Relaxed crystal structures

InGeO3 (C2/m), relaxed in r2SCAN:
{"group": "C2/m", "cell": {"a": 6.257, "b": 9.009, "c": 4.79, "beta": 98.93}, "sites": [["In", "4g", 0, 0.3177, 0], ["Ge", "4i", 0.1787, 0, 0.4247], ["O", "4i", 0.3754, 0, 0.7325], ["O", "8j", 0.2184, 0.1604, 0.2214]]}

In2Ge2O7 (C2/m), no spin, relaxed in r2SCAN:
{"group": "C2/m", "cell": {"a": 6.701, "b": 8.834, "c": 4.951, "beta": 102.45}, "sites": [["In", "4g", 0, 0.3071, 0], ["Ge", "4i", 0.2345, 0, 0.4067], ["O", "2c", 0, 0, 0.5], ["O", "4i", 0.4096, 0, 0.7273], ["O", "8j", 0.2401, 0.1658, 0.2114]]}

AlGeO3 (C2/m), relaxed in r2SCAN:
{"group": "C2/m", "cell": {"a": 5.59, "b": 8.205, "c": 4.686, "beta": 99.18}, "sites": [["Al", "4g", 0, 0.3214, 0], ["Ge", "4i", 0.1897, 0, 0.4207], ["O", "4i", 0.395, 0, 0.753], ["O", "8j", 0.2215, 0.1755, 0.2068]]}
